Relaxed structures from a DFT study of these cases:
- MoO2Cl2 adsorbed on a full inhibitor layer of butylamine (bound by BuNH2 → C4H10N* + ½ H2; 5.6 per nm²) on bare TiN(100)
- the reaction [C4H10N]* + MoO2Cl2 → Cl* + [C4H10N]MoO2Cl* at a full inhibitor layer of butylamine (bound by BuNH2 → C4H10N* + ½ H2; 5.6 per nm²) on bare TiN(100)
- the reaction MoO2Cl2 → MoO2Cl* + Cl* at a full inhibitor layer of butylamine (bound by BuNH2 → C4H10N* + ½ H2; 5.6 per nm²) on bare TiN(100)
- the reaction MoO2Cl2 → MoO2Cl2* (between the inhibitors) at a full inhibitor layer of butylamine (bound by BuNH2 → C4H10N* + ½ H2; 5.6 per nm²) on bare TiN(100)
- MoO2Cl2 adsorbed on a full inhibitor layer of butylamine (bound by BuNH2 → C4H10N* + ½ H2; 5.6 per nm²), less one molecule per cell, on bare TiN(100)
- the reaction [C4H10N]* + MoO2Cl2 → Cl* + [C4H10N]MoO2Cl* at a full inhibitor layer of butylamine (bound by BuNH2 → C4H10N* + ½ H2; 5.6 per nm²), less one molecule per cell, on bare TiN(100)

They can include metastable forms and reference structures, such as a clean host or a free molecule. Learned potentials proposed many of the starting structures, and made any amorphous part.

A slab (C36Cl2H90MoN89O2Ti80), relaxed in r2SCAN+rVV10 with the first 80 atoms held:
300
Lattice="13.3585 0 0 0 13.3585 0 0 0 30" pbc="T T F"
N 0 0 6
N 6.679 0 6
Ti 4.676 0.668 6
Ti 11.355 0.668 6
N 2.672 1.336 6
N 9.351 1.336 6
Ti 0.668 2.004 6
Ti 7.347 2.004 6
N 5.343 2.672 6
N 12.023 2.672 6
Ti 3.34 3.34 6
Ti 10.019 3.34 6
N 1.336 4.008 6
N 8.015 4.008 6
Ti 6.011 4.676 6
Ti 12.691 4.676 6
N 4.008 5.343 6
N 10.687 5.343 6
Ti 2.004 6.011 6
Ti 8.683 6.011 6
N 0 6.679 6
N 6.679 6.679 6
Ti 4.676 7.347 6
Ti 11.355 7.347 6
N 2.672 8.015 6
N 9.351 8.015 6
Ti 0.668 8.683 6
Ti 7.347 8.683 6
N 5.343 9.351 6
N 12.023 9.351 6
Ti 3.34 10.019 6
Ti 10.019 10.019 6
N 1.336 10.687 6
N 8.015 10.687 6
Ti 6.011 11.355 6
Ti 12.691 11.355 6
N 4.008 12.023 6
N 10.687 12.023 6
Ti 2.004 12.691 6
Ti 8.683 12.691 6
Ti 0 0 8.112
Ti 6.679 0 8.112
N 4.676 0.668 8.112
N 11.355 0.668 8.112
Ti 2.672 1.336 8.112
Ti 9.351 1.336 8.112
N 0.668 2.004 8.112
N 7.347 2.004 8.112
Ti 5.343 2.672 8.112
Ti 12.023 2.672 8.112
N 3.34 3.34 8.112
N 10.019 3.34 8.112
Ti 1.336 4.008 8.112
Ti 8.015 4.008 8.112
N 6.011 4.676 8.112
N 12.691 4.676 8.112
Ti 4.008 5.343 8.112
Ti 10.687 5.343 8.112
N 2.004 6.011 8.112
N 8.683 6.011 8.112
Ti 0 6.679 8.112
Ti 6.679 6.679 8.112
N 4.676 7.347 8.112
N 11.355 7.347 8.112
Ti 2.672 8.015 8.112
Ti 9.351 8.015 8.112
N 0.668 8.683 8.112
N 7.347 8.683 8.112
Ti 5.343 9.351 8.112
Ti 12.023 9.351 8.112
N 3.34 10.019 8.112
N 10.019 10.019 8.112
Ti 1.336 10.687 8.112
Ti 8.015 10.687 8.112
N 6.011 11.355 8.112
N 12.691 11.355 8.112
Ti 4.008 12.023 8.112
Ti 10.687 12.023 8.112
N 2.004 12.691 8.112
N 8.683 12.691 8.112
N 6.682 0.001 10.236
Ti 4.672 0.643 10.211
Ti 11.359 0.655 10.244
N 2.668 1.337 10.248
N 9.352 1.336 10.238
Ti 0.648 1.981 10.241
Ti 7.34 2.008 10.222
N 5.338 2.667 10.233
Ti 3.34 3.348 10.231
Ti 10.019 3.343 10.227
N 1.332 4.001 10.239
N 8.013 4.007 10.242
Ti 6.013 4.682 10.227
Ti 12.693 4.68 10.23
N 4.008 5.343 10.24
N 10.686 5.346 10.238
Ti 2.005 6.011 10.222
Ti 8.678 6.008 10.23
N 6.682 6.681 10.235
Ti 4.679 7.341 10.228
Ti 11.344 7.347 10.235
N 2.675 8.019 10.238
Ti 0.669 8.678 10.234
Ti 7.352 8.682 10.239
N 5.349 9.349 10.241
N 12.027 9.355 10.24
Ti 3.354 10.032 10.222
Ti 10.031 10.032 10.221
N 1.335 10.677 10.236
N 8.011 10.688 10.242
Ti 5.994 11.361 10.235
Ti 12.694 11.379 10.245
N 4.012 12.019 10.239
N 10.686 12.027 10.246
Ti 8.685 12.692 10.233
N 12.019 2.671 10.255
N 13.356 6.679 10.253
N 9.349 8.018 10.252
N 0.002 13.356 10.262
Ti 2.01 12.677 10.365
Ti 9.349 1.332 12.216
Ti 5.335 2.686 12.211
Ti 1.349 4.01 12.217
Ti 10.668 5.353 12.219
Ti 6.682 6.664 12.224
Ti 2.679 7.996 12.22
Ti 12.029 9.353 12.223
Ti 8.01 10.703 12.224
N 4.685 0.692 12.289
N 0.673 2.021 12.309
N 7.342 2.003 12.296
N 10.002 3.35 12.296
N 3.34 3.356 12.319
N 6.006 4.672 12.333
N 2.018 6.006 12.321
N 8.679 5.993 12.323
N 4.684 7.337 12.291
N 11.333 7.355 12.349
N 0.668 8.675 12.333
N 3.359 9.977 12.309
N 10.024 10.031 12.299
N 6.053 11.345 12.285
N 12.68 11.339 12.317
N 1.994 12.671 12.347
N 8.676 12.7 12.316
Ti 13.296 0.008 12.376
N 11.316 0.659 12.377
N 12.687 4.684 12.363
N 7.345 8.68 12.364
Ti 4.025 12.03 12.424
Ti 2.686 1.324 12.463
Ti 6.682 0.022 12.593
Ti 12.019 2.728 12.6
Ti 8.02 3.99 12.593
Ti 4.004 5.353 12.602
Ti 0.006 6.676 12.608
Ti 9.359 8.025 12.593
Ti 5.342 9.34 12.604
Ti 1.346 10.665 12.626
Ti 10.65 11.972 12.711
O 1.446 10.791 14.433
O 4.104 12.121 14.374
Mo 2.321 12.554 14.415
N 6.655 0.012 14.474
N 2.663 1.361 14.542
N 12.009 2.802 14.498
N 8.036 3.802 14.492
N 4.056 5.472 14.506
N 0.107 6.792 14.508
N 9.317 8.048 14.51
N 5.28 9.453 14.499
N 10.471 11.582 14.582
H 10.14 10.625 14.711
Cl 13.346 0.05 14.795
H 1.771 1.777 14.802
H 4.373 9.774 14.834
H 5.796 12.92 14.805
H 11.553 1.981 14.888
H 4.312 2.649 14.885
H 7.266 3.257 14.873
H 5.873 6.445 14.857
H 1.87 7.855 14.878
H 8.375 8.095 14.888
H 3.2 5.308 15.029
H 9.845 4.629 15.074
H 12.782 6.283 15.06
H 7.124 10.28 15.092
H 8.454 0.804 15.161
H 0.186 4.004 15.261
C 0.882 7.691 15.344
H 11.227 8.317 15.321
C 3.7 1.906 15.43
C 5.159 5.789 15.39
H 0.426 8.691 15.388
C 7.597 0.222 15.537
C 9.059 3.986 15.491
C 6.294 9.677 15.508
C 12.559 3.613 15.559
H 5.734 4.884 15.642
C 10.276 7.825 15.573
H 4.364 1.097 15.737
H 9.558 3.031 15.731
H 11.932 4.509 15.732
H 10.518 6.75 15.672
H 10.994 13.247 15.725
H 6.745 8.717 15.812
C 10.706 12.202 15.875
H 8.012 12.616 15.863
H 12.605 11.209 16.064
H 2.524 3.459 16.339
H 4.33 7.48 16.395
H 6.619 1.907 16.46
H 5.334 11.343 16.465
H 9.772 12.225 16.452
H 8.166 5.611 16.558
H 13.343 2.003 16.749
C 3.094 2.572 16.656
H 1.645 6.204 16.677
C 4.706 6.489 16.663
C 5.75 10.37 16.748
C 11.764 11.477 16.711
C 6.992 0.917 16.75
C 8.522 4.599 16.775
C 1.108 7.158 16.751
H 9.506 9.397 16.808
Cl 2.526 12.424 16.842
C 12.673 2.86 16.877
C 9.771 8.337 16.913
H 6.111 0.347 17.073
H 2.381 1.87 17.103
H 11.686 2.439 17.119
H 7.641 4.025 17.092
H 3.855 5.932 17.075
H 2.691 8.578 17.059
H 4.896 9.793 17.124
H 11.324 10.541 17.07
H 4.891 3.609 17.24
H 0.136 6.924 17.208
H 8.835 7.818 17.162
H 6.637 7.153 17.339
H 0.537 9.828 17.399
H 7.64 11.099 17.475
H 12.913 13.097 17.528
H 8.859 1.592 17.562
H 10.434 5.16 17.557
C 1.873 8.139 17.64
C 4.133 2.961 17.697
C 5.778 6.6 17.737
H 11.727 8.599 17.743
H 0.804 4.082 17.824
C 7.973 1.042 17.905
C 9.541 4.627 17.903
C 6.782 10.53 17.856
C 12.28 12.287 17.9
H 4.656 2.054 18.013
C 13.153 3.717 18.038
H 6.15 5.6 17.98
C 10.77 8.168 18.047
H 9.869 3.605 18.124
H 12.521 4.607 18.129
H 7.176 9.547 18.139
H 8.327 0.043 18.181
H 10.959 7.103 18.219
C 1.022 9.269 18.199
H 10.63 0.291 18.295
H 2.343 7.592 18.463
H 12.944 11.648 18.488
H 3.011 4.565 18.647
H 1.636 9.984 18.748
H 4.897 8.275 18.804
H 5.782 12.195 18.819
C 11.194 12.864 18.8
H 7.005 2.721 18.885
C 3.537 3.646 18.919
H 0.253 8.886 18.876
H 8.658 6.293 18.972
C 5.285 7.275 19.009
C 7.384 1.725 19.13
C 6.208 11.225 19.084
H 10.478 12.101 19.119
C 9.007 5.278 19.171
H 10.149 9.897 19.19
H 0.4 2.04 19.27
C 10.301 8.825 19.338
C 13.149 2.945 19.35
H 2.818 2.992 19.417
H 6.548 1.149 19.535
H 4.479 6.697 19.469
H 5.403 10.632 19.525
H 12.135 2.633 19.612
H 4.31 3.909 19.644
H 8.163 4.714 19.574
H 6.087 7.371 19.745
H 9.351 8.403 19.676
H 11.628 13.304 19.7
H 8.128 1.835 19.922
H 9.773 5.334 19.948
H 6.969 11.383 19.851
H 11.028 8.699 20.142
H 0.183 3.544 20.174

A slab (C36Cl2H90MoN89O2Ti80), relaxed in r2SCAN+rVV10 with the first 80 atoms held:
300
Lattice="13.3585 0 0 0 13.3585 0 0 0 30" pbc="T T F"
N 0 0 6
N 6.679 0 6
Ti 4.676 0.668 6
Ti 11.355 0.668 6
N 2.672 1.336 6
N 9.351 1.336 6
Ti 0.668 2.004 6
Ti 7.347 2.004 6
N 5.343 2.672 6
N 12.023 2.672 6
Ti 3.34 3.34 6
Ti 10.019 3.34 6
N 1.336 4.008 6
N 8.015 4.008 6
Ti 6.011 4.676 6
Ti 12.691 4.676 6
N 4.008 5.343 6
N 10.687 5.343 6
Ti 2.004 6.011 6
Ti 8.683 6.011 6
N 0 6.679 6
N 6.679 6.679 6
Ti 4.676 7.347 6
Ti 11.355 7.347 6
N 2.672 8.015 6
N 9.351 8.015 6
Ti 0.668 8.683 6
Ti 7.347 8.683 6
N 5.343 9.351 6
N 12.023 9.351 6
Ti 3.34 10.019 6
Ti 10.019 10.019 6
N 1.336 10.687 6
N 8.015 10.687 6
Ti 6.011 11.355 6
Ti 12.691 11.355 6
N 4.008 12.023 6
N 10.687 12.023 6
Ti 2.004 12.691 6
Ti 8.683 12.691 6
Ti 0 0 8.112
Ti 6.679 0 8.112
N 4.676 0.668 8.112
N 11.355 0.668 8.112
Ti 2.672 1.336 8.112
Ti 9.351 1.336 8.112
N 0.668 2.004 8.112
N 7.347 2.004 8.112
Ti 5.343 2.672 8.112
Ti 12.023 2.672 8.112
N 3.34 3.34 8.112
N 10.019 3.34 8.112
Ti 1.336 4.008 8.112
Ti 8.015 4.008 8.112
N 6.011 4.676 8.112
N 12.691 4.676 8.112
Ti 4.008 5.343 8.112
Ti 10.687 5.343 8.112
N 2.004 6.011 8.112
N 8.683 6.011 8.112
Ti 0 6.679 8.112
Ti 6.679 6.679 8.112
N 4.676 7.347 8.112
N 11.355 7.347 8.112
Ti 2.672 8.015 8.112
Ti 9.351 8.015 8.112
N 0.668 8.683 8.112
N 7.347 8.683 8.112
Ti 5.343 9.351 8.112
Ti 12.023 9.351 8.112
N 3.34 10.019 8.112
N 10.019 10.019 8.112
Ti 1.336 10.687 8.112
Ti 8.015 10.687 8.112
N 6.011 11.355 8.112
N 12.691 11.355 8.112
Ti 4.008 12.023 8.112
Ti 10.687 12.023 8.112
N 2.004 12.691 8.112
N 8.683 12.691 8.112
N 13.354 0 10.241
Ti 4.671 0.635 10.243
Ti 11.377 0.67 10.233
N 9.356 1.338 10.238
Ti 0.658 1.983 10.217
Ti 7.338 2.009 10.22
N 5.336 2.664 10.238
N 12.022 2.677 10.241
Ti 3.342 3.347 10.235
Ti 10.016 3.347 10.223
N 1.333 4.002 10.235
N 8.013 4.009 10.239
Ti 6.009 4.676 10.223
Ti 12.688 4.679 10.234
N 4.006 5.343 10.242
N 10.686 5.346 10.234
Ti 2.001 6.013 10.224
Ti 8.683 6.012 10.225
N 6.679 6.678 10.231
N 13.357 6.679 10.248
Ti 4.671 7.34 10.222
Ti 11.35 7.344 10.227
N 2.674 8.021 10.238
N 9.35 8.014 10.245
Ti 0.67 8.683 10.227
Ti 7.35 8.684 10.229
N 5.347 9.348 10.249
N 12.024 9.355 10.242
Ti 3.357 10.035 10.246
Ti 10.021 10.013 10.234
N 1.334 10.679 10.239
N 8.016 10.688 10.24
Ti 6.007 11.357 10.244
Ti 12.682 11.376 10.224
N 10.684 12.024 10.247
Ti 8.689 12.691 10.237
N 6.682 0.001 10.251
N 2.673 1.333 10.254
N 4.005 12.018 10.27
Ti 1.99 12.682 10.371
Ti 9.358 1.355 12.215
Ti 5.334 2.681 12.22
Ti 1.338 4.023 12.208
Ti 10.68 5.348 12.216
Ti 6.68 6.66 12.213
Ti 2.672 8.002 12.223
Ti 12.009 9.336 12.223
Ti 8.02 10.686 12.227
N 4.68 0.679 12.342
N 11.326 0.711 12.305
N 0.678 2.027 12.277
N 7.354 2.02 12.299
N 3.339 3.355 12.322
N 10.014 3.354 12.305
N 6.009 4.672 12.321
N 12.685 4.68 12.349
N 2.009 6.005 12.315
N 8.677 6.001 12.314
N 4.678 7.332 12.318
N 11.35 7.345 12.335
N 0.67 8.677 12.309
N 7.358 8.672 12.321
N 3.353 9.985 12.336
N 10.015 9.992 12.318
N 12.638 11.336 12.321
N 6.038 11.35 12.321
N 8.692 12.697 12.328
Ti 13.35 0.01 12.432
Ti 4.066 11.992 12.39
N 2.003 12.664 12.354
Ti 2.651 1.329 12.487
Ti 6.706 0.049 12.604
Ti 12.012 2.681 12.597
Ti 8.016 4.006 12.584
Ti 4.009 5.348 12.609
Ti 0.003 6.695 12.608
Ti 9.35 8.011 12.616
Ti 5.372 9.294 12.597
Ti 1.318 10.668 12.613
Ti 10.69 12.018 12.64
O 13.318 0.06 14.365
O 1.303 10.797 14.419
Mo 1.666 12.733 14.419
N 6.769 0.204 14.5
N 12.152 2.685 14.492
N 8.068 3.951 14.488
N 4.056 5.35 14.516
N 0.156 6.852 14.496
N 9.33 7.882 14.526
N 5.522 9.303 14.495
N 10.497 12.053 14.517
N 2.497 1.414 14.565
H 1.817 8.104 14.69
H 9.555 12.369 14.731
H 1.634 1.92 14.769
H 12.267 1.745 14.874
H 7.33 3.407 14.928
H 8.51 7.408 14.902
Cl 4.031 12.007 14.871
H 5.9 13.232 14.919
H 4.202 2.598 14.979
H 3.264 4.913 14.982
H 9.745 5.059 15.002
H 5.802 6.376 15.002
H 4.628 9.257 14.981
H 6.536 11.069 15.02
H 8.511 1.196 15.094
H 0.254 4.087 15.112
H 12.791 6.442 15.08
H 7.502 9.593 15.085
H 11.058 8.811 15.227
H 11.952 4.584 15.324
C 1.185 7.452 15.317
C 6.505 10.004 15.304
C 12.611 3.706 15.403
C 9.09 4.295 15.449
C 7.721 0.557 15.521
C 3.531 1.887 15.494
C 5.079 5.695 15.478
H 12.21 11.407 15.523
C 10.315 8.077 15.567
H 9.739 3.429 15.664
H 1.855 6.679 15.723
H 4.143 1.037 15.799
H 5.655 4.803 15.772
H 10.881 7.146 15.755
C 11.201 11.766 15.751
H 8.228 13.015 15.909
H 0.033 9.108 16.047
H 10.676 10.955 16.277
H 12.152 0.213 16.416
H 6.664 2.214 16.428
H 2.404 3.467 16.438
H 7.981 5.774 16.536
H 4.169 7.37 16.465
C 0.631 8.289 16.461
H 10.396 0.241 16.561
C 7.087 1.246 16.724
C 2.945 2.554 16.73
C 8.508 4.838 16.748
C 4.516 6.365 16.727
H 9.191 9.492 16.715
C 11.285 12.971 16.695
H 2.316 9.571 16.792
C 6.218 9.917 16.8
C 12.664 3.264 16.854
C 9.699 8.538 16.883
H 5.133 9.998 16.949
Cl 1.435 12.697 16.851
H 6.23 0.646 17.05
H 13.336 2.402 16.95
H 7.742 4.14 17.107
H 3.625 5.808 17.051
H 13.314 7.654 17.051
H 2.209 1.871 17.164
H 11.672 2.906 17.154
H 8.915 7.825 17.173
H 6.515 8.935 17.181
H 4.76 3.547 17.33
H 6.511 11.98 17.255
C 1.716 8.854 17.365
H 7.97 11.024 17.413
H 0.779 4.689 17.507
H 10.3 5.759 17.484
H 8.881 2.064 17.588
H 12.49 5.272 17.602
H 6.419 6.923 17.551
C 6.89 11.017 17.609
H 2.382 8.043 17.678
H 11.5 9.37 17.711
C 4.004 2.888 17.771
C 13.117 4.389 17.776
C 9.543 5.053 17.841
C 8.05 1.416 17.89
C 5.498 6.435 17.886
H 4.527 1.966 18.042
H 10.072 4.112 18.026
C 10.706 8.682 18.018
H 8.5 0.443 18.123
H 5.79 5.42 18.178
H 11.198 7.718 18.196
C 11.399 12.558 18.155
H 0.512 10.381 18.305
H 12.198 11.816 18.254
H 10.47 12.06 18.463
C 1.145 9.542 18.596
H 12.657 0.818 18.82
H 2.873 4.437 18.796
H 4.686 8.209 18.833
H 6.889 2.929 18.931
H 10.93 1.154 18.977
C 3.43 3.525 19.028
H 8.386 6.487 18.988
C 11.693 0.375 19.075
C 7.375 1.971 19.136
C 8.939 5.558 19.144
C 4.937 7.178 19.09
C 6.636 10.886 19.103
C 13.061 4.008 19.248
H 0.548 8.845 19.193
H 1.936 9.942 19.234
H 9.576 10.14 19.155
C 10.071 9.179 19.309
H 5.565 10.939 19.318
H 0.314 3.126 19.446
H 6.602 1.287 19.495
H 2.743 2.84 19.529
H 12.038 3.77 19.55
H 4.027 6.697 19.456
H 7.002 9.928 19.482
H 8.24 4.828 19.559
H 4.217 3.789 19.738
H 9.32 8.478 19.678
H 7.131 11.679 19.668
H 8.091 2.124 19.946
H 0.062 4.817 19.888
H 9.709 5.75 19.894
H 5.654 7.204 19.914
H 11.728 0.07 20.123
H 10.819 9.314 20.093

A slab (C36H90N89Ti80), relaxed in r2SCAN+rVV10 with the first 80 atoms held:
295
Lattice="13.3585 0 0 0 13.3585 0 0 0 27.5" pbc="T T F"
N 0 0 6
N 6.679 0 6
Ti 4.676 0.668 6
Ti 11.355 0.668 6
N 2.672 1.336 6
N 9.351 1.336 6
Ti 0.668 2.004 6
Ti 7.347 2.004 6
N 5.343 2.672 6
N 12.023 2.672 6
Ti 3.34 3.34 6
Ti 10.019 3.34 6
N 1.336 4.008 6
N 8.015 4.008 6
Ti 6.011 4.676 6
Ti 12.691 4.676 6
N 4.008 5.343 6
N 10.687 5.343 6
Ti 2.004 6.011 6
Ti 8.683 6.011 6
N 0 6.679 6
N 6.679 6.679 6
Ti 4.676 7.347 6
Ti 11.355 7.347 6
N 2.672 8.015 6
N 9.351 8.015 6
Ti 0.668 8.683 6
Ti 7.347 8.683 6
N 5.343 9.351 6
N 12.023 9.351 6
Ti 3.34 10.019 6
Ti 10.019 10.019 6
N 1.336 10.687 6
N 8.015 10.687 6
Ti 6.011 11.355 6
Ti 12.691 11.355 6
N 4.008 12.023 6
N 10.687 12.023 6
Ti 2.004 12.691 6
Ti 8.683 12.691 6
Ti 0 0 8.112
Ti 6.679 0 8.112
N 4.676 0.668 8.112
N 11.355 0.668 8.112
Ti 2.672 1.336 8.112
Ti 9.351 1.336 8.112
N 0.668 2.004 8.112
N 7.347 2.004 8.112
Ti 5.343 2.672 8.112
Ti 12.023 2.672 8.112
N 3.34 3.34 8.112
N 10.019 3.34 8.112
Ti 1.336 4.008 8.112
Ti 8.015 4.008 8.112
N 6.011 4.676 8.112
N 12.691 4.676 8.112
Ti 4.008 5.343 8.112
Ti 10.687 5.343 8.112
N 2.004 6.011 8.112
N 8.683 6.011 8.112
Ti 0 6.679 8.112
Ti 6.679 6.679 8.112
N 4.676 7.347 8.112
N 11.355 7.347 8.112
Ti 2.672 8.015 8.112
Ti 9.351 8.015 8.112
N 0.668 8.683 8.112
N 7.347 8.683 8.112
Ti 5.343 9.351 8.112
Ti 12.023 9.351 8.112
N 3.34 10.019 8.112
N 10.019 10.019 8.112
Ti 1.336 10.687 8.112
Ti 8.015 10.687 8.112
N 6.011 11.355 8.112
N 12.691 11.355 8.112
Ti 4.008 12.023 8.112
Ti 10.687 12.023 8.112
N 2.004 12.691 8.112
N 8.683 12.691 8.112
N -0.001 0 10.235
Ti 4.677 0.663 10.238
Ti 11.358 0.686 10.225
N 9.349 1.337 10.237
Ti 0.67 2.004 10.226
Ti 7.346 2.006 10.225
N 5.342 2.671 10.236
Ti 3.338 3.335 10.23
Ti 10.011 3.344 10.228
N 1.336 4.009 10.236
N 8.011 4.009 10.247
Ti 6.007 4.676 10.23
Ti 12.69 4.677 10.241
N 10.688 5.343 10.24
Ti 2.014 6.008 10.235
Ti 8.686 6.008 10.225
N 6.68 6.678 10.236
Ti 4.677 7.348 10.23
Ti 11.346 7.35 10.237
N 2.674 8.014 10.232
N 9.353 8.013 10.248
Ti 0.658 8.639 10.212
Ti 7.355 8.684 10.23
N 12.023 9.35 10.235
Ti 3.371 10.007 10.22
Ti 10.018 10.012 10.229
N 1.332 10.687 10.247
N 8.016 10.689 10.241
Ti 6.01 11.353 10.242
Ti 12.646 11.367 10.228
N 4.008 12.021 10.238
Ti 2.017 12.727 10.214
Ti 8.69 12.688 10.245
N 2.675 1.339 10.251
N 12.023 2.678 10.251
N 4.01 5.343 10.254
N 13.355 6.67 10.26
N 5.352 9.348 10.256
N 10.68 12.028 10.258
N 6.68 13.355 10.26
Ti 9.343 1.347 12.218
Ti 5.339 2.672 12.219
Ti 1.336 4.008 12.222
Ti 10.683 5.34 12.223
Ti 6.689 6.671 12.216
Ti 2.675 8.017 12.22
Ti 12.018 9.349 12.221
Ti 1.326 10.686 12.211
Ti 8.026 10.688 12.232
Ti 3.996 12.013 12.225
Ti 0.005 13.357 12.218
N 11.363 0.695 12.317
N 0.684 1.999 12.305
N 7.35 2.008 12.292
N 3.342 3.339 12.299
N 10.006 3.348 12.326
N 2.006 6.007 12.338
N 8.685 6.004 12.3
N 4.688 7.357 12.336
N 0.679 8.695 12.303
N 7.374 8.672 12.307
N 3.321 10.022 12.347
N 10.024 10.012 12.301
N 6.006 11.334 12.347
N 1.995 12.673 12.332
N 4.66 0.668 12.366
N 6.002 4.673 12.356
N 12.687 4.669 12.361
N 11.346 7.348 12.367
N 12.694 11.352 12.389
N 8.678 12.697 12.375
Ti 6.676 0.015 12.573
Ti 2.66 1.346 12.589
Ti 12.024 2.648 12.574
Ti 8.014 4.009 12.577
Ti 4.011 5.345 12.589
Ti 0.003 6.699 12.596
Ti 9.342 8.021 12.591
Ti 5.342 9.339 12.572
Ti 10.71 12.022 12.584
N 6.637 0.16 14.5
N 2.523 1.442 14.514
N 12.105 2.593 14.499
N 7.998 4.01 14.498
N 3.915 5.342 14.517
N 0.124 6.905 14.522
N 9.209 8.025 14.513
N 5.483 9.236 14.5
N 10.674 12.061 14.509
H 0.658 9.507 14.646
H 2.131 7.411 14.69
H 1.581 1.41 14.896
H 7.112 3.759 14.927
H 2.977 5.186 14.879
H 8.265 7.961 14.886
H 5.284 8.347 14.948
H 9.815 12.454 14.88
H 5.728 0.131 14.95
H 8.546 0.82 15.008
H 11.704 1.814 15.012
H 2.088 11.582 14.988
H 0.363 3.813 15.069
H 9.855 4.744 15.069
H 12.669 6.742 15.106
H 4.417 2.024 15.153
H 12.157 4.563 15.232
H 5.806 5.841 15.229
H 11.093 8.534 15.237
H 7.262 10.179 15.162
H 12.373 11.071 15.169
H 5.822 11.172 15.205
C 1.196 7.531 15.263
C 12.677 3.6 15.365
H 3.124 9.341 15.377
C 6.174 10.15 15.387
C 7.69 0.299 15.472
C 9.021 4.172 15.5
C 3.51 1.551 15.561
C 4.87 5.395 15.595
C 10.191 7.999 15.57
C 1.011 9.023 15.566
C 11.513 11.605 15.588
H 9.458 3.201 15.794
H 10.522 6.965 15.793
H 8.069 12.668 15.795
H 3.827 0.554 15.922
H 5.149 4.379 15.939
C 2.308 9.679 16.027
C 2.291 11.202 15.997
H 12.846 13.254 16.018
H 1.388 6.999 16.209
H 10.972 10.878 16.212
H 0.212 9.159 16.305
H 3.261 11.609 16.3
H 7.008 2.092 16.434
H 2.807 3.376 16.441
H 8.213 5.905 16.469
H 4.137 7.208 16.5
C 12.019 12.721 16.509
H 11.217 0.099 16.65
H 9.355 9.651 16.638
C 7.272 1.066 16.717
C 8.502 4.883 16.744
H 1.533 11.626 16.659
C 3.025 2.351 16.764
C 12.65 3.239 16.839
C 4.356 6.176 16.802
C 9.683 8.628 16.859
C 6 9.806 16.859
H 13.202 2.306 16.999
H 2.556 9.328 17.037
H 6.354 0.613 17.113
H 2.071 1.924 17.102
H 11.613 3.038 17.135
H 7.579 4.385 17.068
H 3.391 5.745 17.106
H 6.426 8.811 17.051
H 4.929 9.731 17.081
H 8.784 8.088 17.188
H 9.232 1.587 17.434
H 0.932 4.473 17.474
H 12.743 5.292 17.47
H 7.706 10.921 17.542
H 4.951 2.812 17.603
H 10.414 5.395 17.584
H 11.607 9.172 17.637
H 6.196 11.807 17.606
C 13.23 4.34 17.717
H 6.266 6.602 17.692
H 13.119 11.332 17.735
C 8.333 1.083 17.808
C 6.643 10.823 17.791
C 4.006 2.363 17.928
C 9.486 4.907 17.904
C 12.455 12.193 17.871
H 8.634 0.052 18.035
C 5.304 6.173 17.992
C 10.711 8.643 17.981
H 4.244 1.331 18.209
H 9.759 3.878 18.163
H 11.029 7.617 18.203
H 0.701 0.243 18.257
H 5.517 5.138 18.285
H 11.573 11.806 18.393
C 13.143 13.242 18.734
H 12.493 0.748 18.888
H 7.515 2.788 18.87
H 3.201 4.138 18.882
H 8.638 6.633 18.907
H 4.545 7.979 18.914
H 9.835 10.32 19.04
C 7.844 1.766 19.079
C 3.47 3.111 19.141
C 8.929 5.606 19.137
C 13.07 4.053 19.203
C 4.748 6.94 19.182
C 10.185 9.305 19.248
C 6.492 10.459 19.261
H 6.992 1.229 19.503
H 2.573 2.626 19.532
H 0.182 3.104 19.469
H 12.013 3.983 19.473
H 8.039 5.091 19.509
H 3.809 6.498 19.529
H 6.926 9.476 19.465
H 5.438 10.418 19.548
H 9.341 8.749 19.662
H 0.054 12.845 19.714
H 8.624 1.817 19.841
H 0.165 4.833 19.818
H 4.206 3.153 19.947
H 9.66 5.64 19.948
H 6.988 11.183 19.91
H 5.445 6.943 20.022
H 10.954 9.368 20.021
